Relaxed structures from a DFT study of the reaction Zn(CH3)2(g) → ZnCH3* + CH3* (dissociative adsorption) at the two atoms of one dimer (bare As and bare As) on clean GaAs(001)-β2(2×4)

They can include metastable forms and reference structures, such as a clean host or a free molecule. Learned potentials proposed many of the starting structures, and made any amorphous part.

A slab (As56C2Ga44H30Zn), relaxed in r2SCAN+rVV10 with the first 56 atoms held:
133
Lattice="15.9741 0 0 0 15.9741 0 0 0 27.5" pbc="T T F"
H 0.833 0 6
H 3.16 0 6
H 7.154 0 6
H 8.82 0 6
H 11.147 0 6
H 15.141 0 6
H 3.16 3.994 6
H 4.827 3.994 6
H 7.154 3.994 6
H 11.147 3.994 6
H 12.814 3.994 6
H 15.141 3.994 6
H 0.833 7.987 6
H 3.16 7.987 6
H 7.154 7.987 6
H 8.82 7.987 6
H 11.147 7.987 6
H 15.141 7.987 6
H 3.16 11.981 6
H 4.827 11.981 6
H 7.154 11.981 6
H 11.147 11.981 6
H 12.814 11.981 6
H 15.141 11.981 6
As 1.997 0 6.994
As 5.99 0 6.994
As 9.984 0 6.994
As 13.977 0 6.994
As 1.997 3.994 6.994
As 5.99 3.994 6.994
As 9.984 3.994 6.994
As 13.977 3.994 6.994
As 1.997 7.987 6.994
As 5.99 7.987 6.994
As 9.984 7.987 6.994
As 13.977 7.987 6.994
As 1.997 11.981 6.994
As 5.99 11.981 6.994
As 9.984 11.981 6.994
As 13.977 11.981 6.994
Ga 1.997 1.997 8.406
Ga 5.99 1.997 8.406
Ga 9.984 1.997 8.406
Ga 13.977 1.997 8.406
Ga 1.997 5.99 8.406
Ga 5.99 5.99 8.406
Ga 9.984 5.99 8.406
Ga 13.977 5.99 8.406
Ga 1.997 9.984 8.406
Ga 5.99 9.984 8.406
Ga 9.984 9.984 8.406
Ga 13.977 9.984 8.406
Ga 1.997 13.977 8.406
Ga 5.99 13.977 8.406
Ga 9.984 13.977 8.406
Ga 13.977 13.977 8.406
As 4.014 2.003 9.808
As 11.971 1.963 9.761
As 0.047 2.075 9.758
As 8.004 2.073 9.804
As 8.005 5.91 9.806
As 4.015 5.98 9.809
As 4.015 9.995 9.811
As 11.971 9.952 9.762
As 0.047 10.065 9.759
As 8.004 10.064 9.807
As 8.004 13.895 9.808
As 4.015 13.965 9.812
As 12.047 5.993 9.905
As 15.955 5.953 9.896
As 15.956 13.939 9.898
As 12.046 13.98 9.906
Ga 8.055 7.987 11.077
Ga 8.052 15.972 11.08
Ga 12.33 0.075 11.234
Ga 15.787 0.105 11.162
Ga 4.077 7.987 11.157
Ga 12.332 8.063 11.232
Ga 15.785 8.093 11.159
Ga 4.079 15.972 11.161
Ga 12.203 3.89 11.27
Ga 15.918 3.921 11.346
Ga 4.101 3.99 11.281
Ga 8.051 3.99 11.344
Ga 12.202 11.878 11.274
Ga 4.104 11.98 11.293
Ga 15.92 11.91 11.352
Ga 8.047 11.979 11.354
As 10.147 0.006 12.427
As 1.948 8 12.449
As 10.149 7.992 12.427
As 1.95 0.01 12.451
As 6.086 7.977 12.471
As 6.085 15.963 12.476
As 14.078 0.737 12.816
As 14.036 3.274 12.812
As 2.087 3.987 12.751
As 6.062 3.985 12.835
As 10.086 3.984 12.765
As 14.079 8.723 12.817
As 14.036 11.26 12.816
As 2.092 11.984 12.768
As 10.083 11.98 12.779
As 6.062 11.977 12.858
Ga 2.678 1.855 13.816
Ga 9.463 1.854 13.815
Ga 2.665 6.133 13.791
Ga 9.472 6.128 13.796
Ga 2.676 9.842 13.818
Ga 9.466 9.842 13.814
Ga 2.675 14.135 13.815
Ga 9.464 14.129 13.814
Ga 6.077 1.793 14.103
Ga 6.076 6.174 14.101
Ga 6.075 9.767 14.108
Ga 6.076 14.177 14.13
As 4.129 1.268 15.608
As 8.023 1.266 15.617
As 4.116 6.697 15.592
As 8.031 6.695 15.609
As 4.122 9.2 15.606
As 8.031 9.201 15.612
As 4.122 14.734 15.617
As 8.029 14.731 15.626
H 6.029 11.981 16.203
C 6.057 11.883 17.293
H 6.935 12.43 17.647
H 5.17 12.386 17.687
Zn 6.113 10.028 17.836
H 5.966 7.479 17.944
C 6.17 8.283 18.654
H 7.157 8.097 19.086
H 5.43 8.208 19.456

A slab (As56C2Ga44H30Zn), relaxed in r2SCAN+rVV10 with the first 56 atoms held:
133
Lattice="15.9741 0 0 0 15.9741 0 0 0 27.5" pbc="T T F"
H 0.833 0 6
H 3.16 0 6
H 7.154 0 6
H 8.82 0 6
H 11.147 0 6
H 15.141 0 6
H 3.16 3.994 6
H 4.827 3.994 6
H 7.154 3.994 6
H 11.147 3.994 6
H 12.814 3.994 6
H 15.141 3.994 6
H 0.833 7.987 6
H 3.16 7.987 6
H 7.154 7.987 6
H 8.82 7.987 6
H 11.147 7.987 6
H 15.141 7.987 6
H 3.16 11.981 6
H 4.827 11.981 6
H 7.154 11.981 6
H 11.147 11.981 6
H 12.814 11.981 6
H 15.141 11.981 6
As 1.997 0 6.994
As 5.99 0 6.994
As 9.984 0 6.994
As 13.977 0 6.994
As 1.997 3.994 6.994
As 5.99 3.994 6.994
As 9.984 3.994 6.994
As 13.977 3.994 6.994
As 1.997 7.987 6.994
As 5.99 7.987 6.994
As 9.984 7.987 6.994
As 13.977 7.987 6.994
As 1.997 11.981 6.994
As 5.99 11.981 6.994
As 9.984 11.981 6.994
As 13.977 11.981 6.994
Ga 1.997 1.997 8.406
Ga 5.99 1.997 8.406
Ga 9.984 1.997 8.406
Ga 13.977 1.997 8.406
Ga 1.997 5.99 8.406
Ga 5.99 5.99 8.406
Ga 9.984 5.99 8.406
Ga 13.977 5.99 8.406
Ga 1.997 9.984 8.406
Ga 5.99 9.984 8.406
Ga 9.984 9.984 8.406
Ga 13.977 9.984 8.406
Ga 1.997 13.977 8.406
Ga 5.99 13.977 8.406
Ga 9.984 13.977 8.406
Ga 13.977 13.977 8.406
As 4.015 2.002 9.807
As 11.972 1.962 9.76
As 0.046 2.076 9.757
As 8.004 2.071 9.804
As 8.004 5.911 9.805
As 4.015 5.981 9.808
As 4.015 9.997 9.812
As 11.971 9.952 9.763
As 0.048 10.065 9.76
As 8.004 10.066 9.808
As 8.004 13.894 9.809
As 4.016 13.964 9.813
As 12.047 5.993 9.904
As 15.955 5.953 9.895
As 15.956 13.939 9.898
As 12.046 13.979 9.907
Ga 8.054 7.987 11.076
Ga 8.051 15.971 11.081
Ga 12.33 0.074 11.234
Ga 15.786 0.105 11.161
Ga 4.078 7.988 11.157
Ga 12.331 8.063 11.232
Ga 15.785 8.093 11.159
Ga 4.08 15.971 11.161
Ga 12.204 3.889 11.267
Ga 15.916 3.922 11.344
Ga 4.1 3.99 11.277
Ga 8.051 3.99 11.34
Ga 12.201 11.878 11.276
Ga 4.106 11.981 11.297
Ga 15.92 11.91 11.353
Ga 8.044 11.979 11.358
As 1.949 0.011 12.449
As 10.147 0.004 12.426
As 1.948 7.999 12.448
As 10.149 7.992 12.426
As 6.086 7.98 12.47
As 6.086 15.96 12.478
As 2.086 3.99 12.745
As 14.078 0.737 12.816
As 14.036 3.275 12.81
As 6.062 3.985 12.828
As 10.088 3.983 12.758
As 14.079 8.721 12.816
As 14.037 11.259 12.816
As 2.093 11.986 12.77
As 10.08 11.979 12.784
As 6.062 11.979 12.867
Ga 2.676 1.859 13.81
Ga 9.465 1.855 13.81
Ga 2.665 6.132 13.791
Ga 9.477 6.123 13.792
Ga 2.676 9.841 13.816
Ga 9.465 9.837 13.818
Ga 2.676 14.139 13.817
Ga 9.463 14.13 13.817
Ga 6.077 1.796 14.097
Ga 6.076 6.171 14.092
Ga 6.077 9.768 14.113
Ga 6.076 14.18 14.141
As 4.128 1.282 15.603
As 8.024 1.277 15.613
As 4.122 6.688 15.591
As 8.029 6.682 15.601
As 4.12 9.189 15.602
As 8.031 9.184 15.614
As 8.032 14.745 15.629
As 4.119 14.752 15.619
H 6.845 12.032 16.408
H 5.09 12.1 16.625
C 6.037 11.893 17.132
Zn 6.054 10.09 17.842
H 6.163 12.655 17.906
H 6.917 7.79 18.502
H 5.154 7.826 18.572
C 6.057 8.405 18.778
H 6.104 8.573 19.857

A slab (As56C2Ga44H30Zn), relaxed in r2SCAN+rVV10 with the first 56 atoms held:
133
Lattice="15.9741 0 0 0 15.9741 0 0 0 27.5" pbc="T T F"
H 0.833 0 6
H 3.16 0 6
H 7.154 0 6
H 8.82 0 6
H 11.147 0 6
H 15.141 0 6
H 3.16 3.994 6
H 4.827 3.994 6
H 7.154 3.994 6
H 11.147 3.994 6
H 12.814 3.994 6
H 15.141 3.994 6
H 0.833 7.987 6
H 3.16 7.987 6
H 7.154 7.987 6
H 8.82 7.987 6
H 11.147 7.987 6
H 15.141 7.987 6
H 3.16 11.981 6
H 4.827 11.981 6
H 7.154 11.981 6
H 11.147 11.981 6
H 12.814 11.981 6
H 15.141 11.981 6
As 1.997 0 6.994
As 5.99 0 6.994
As 9.984 0 6.994
As 13.977 0 6.994
As 1.997 3.994 6.994
As 5.99 3.994 6.994
As 9.984 3.994 6.994
As 13.977 3.994 6.994
As 1.997 7.987 6.994
As 5.99 7.987 6.994
As 9.984 7.987 6.994
As 13.977 7.987 6.994
As 1.997 11.981 6.994
As 5.99 11.981 6.994
As 9.984 11.981 6.994
As 13.977 11.981 6.994
Ga 1.997 1.997 8.406
Ga 5.99 1.997 8.406
Ga 9.984 1.997 8.406
Ga 13.977 1.997 8.406
Ga 1.997 5.99 8.406
Ga 5.99 5.99 8.406
Ga 9.984 5.99 8.406
Ga 13.977 5.99 8.406
Ga 1.997 9.984 8.406
Ga 5.99 9.984 8.406
Ga 9.984 9.984 8.406
Ga 13.977 9.984 8.406
Ga 1.997 13.977 8.406
Ga 5.99 13.977 8.406
Ga 9.984 13.977 8.406
Ga 13.977 13.977 8.406
As 4.015 2.006 9.809
As 11.971 1.963 9.762
As 0.047 2.075 9.759
As 8.005 2.076 9.805
As 8.003 5.911 9.806
As 4.015 5.979 9.81
As 4.014 9.994 9.809
As 11.972 9.95 9.765
As 0.047 10.063 9.758
As 8.004 10.066 9.804
As 8.004 13.895 9.807
As 4.015 13.966 9.811
As 12.047 5.992 9.905
As 15.956 5.95 9.896
As 15.955 13.937 9.898
As 12.047 13.977 9.907
Ga 8.055 -0.001 11.075
Ga 8.054 7.99 11.072
Ga 4.077 0 11.158
Ga 12.331 0.073 11.233
Ga 15.786 0.103 11.161
Ga 4.077 7.986 11.157
Ga 12.329 8.06 11.237
Ga 15.784 8.09 11.157
Ga 12.204 3.89 11.27
Ga 15.92 3.92 11.349
Ga 4.101 3.992 11.287
Ga 8.051 3.993 11.347
Ga 12.201 11.876 11.279
Ga 4.1 11.979 11.288
Ga 15.915 11.906 11.352
Ga 8.051 11.979 11.351
As 10.147 0.006 12.426
As 1.948 7.996 12.447
As 10.14 7.99 12.417
As 1.95 0.01 12.45
As 6.087 -0.001 12.469
As 6.086 7.988 12.469
As 14.079 0.735 12.816
As 14.037 3.273 12.813
As 2.091 3.988 12.761
As 6.063 3.991 12.843
As 10.085 3.985 12.772
As 14.082 8.717 12.818
As 14.036 11.255 12.821
As 2.089 11.976 12.762
As 6.062 11.978 12.847
As 10.081 11.974 12.772
Ga 2.681 1.85 13.821
Ga 9.462 1.851 13.817
Ga 2.67 6.139 13.8
Ga 9.469 6.133 13.801
Ga 2.671 9.836 13.82
Ga 9.513 9.834 13.845
Ga 2.671 14.126 13.803
Ga 9.472 14.122 13.805
Ga 6.078 1.793 14.107
Ga 6.075 6.19 14.099
Ga 6.054 9.779 14.109
Ga 6.078 14.177 14.104
H 11.649 9.025 14.997
As 4.133 1.248 15.612
As 8.025 1.253 15.621
As 4.123 6.725 15.598
As 8.029 6.721 15.613
As 4.115 9.234 15.614
As 8.002 9.235 15.607
H 11.384 10.689 15.596
As 4.125 14.714 15.599
As 8.028 14.715 15.612
C 11.701 9.678 15.88
H 12.767 9.749 16.116
Zn 10.639 8.999 17.347
H 9.305 7.358 18.718
C 9.768 8.328 18.916
H 8.979 9.012 19.235
H 10.468 8.205 19.746
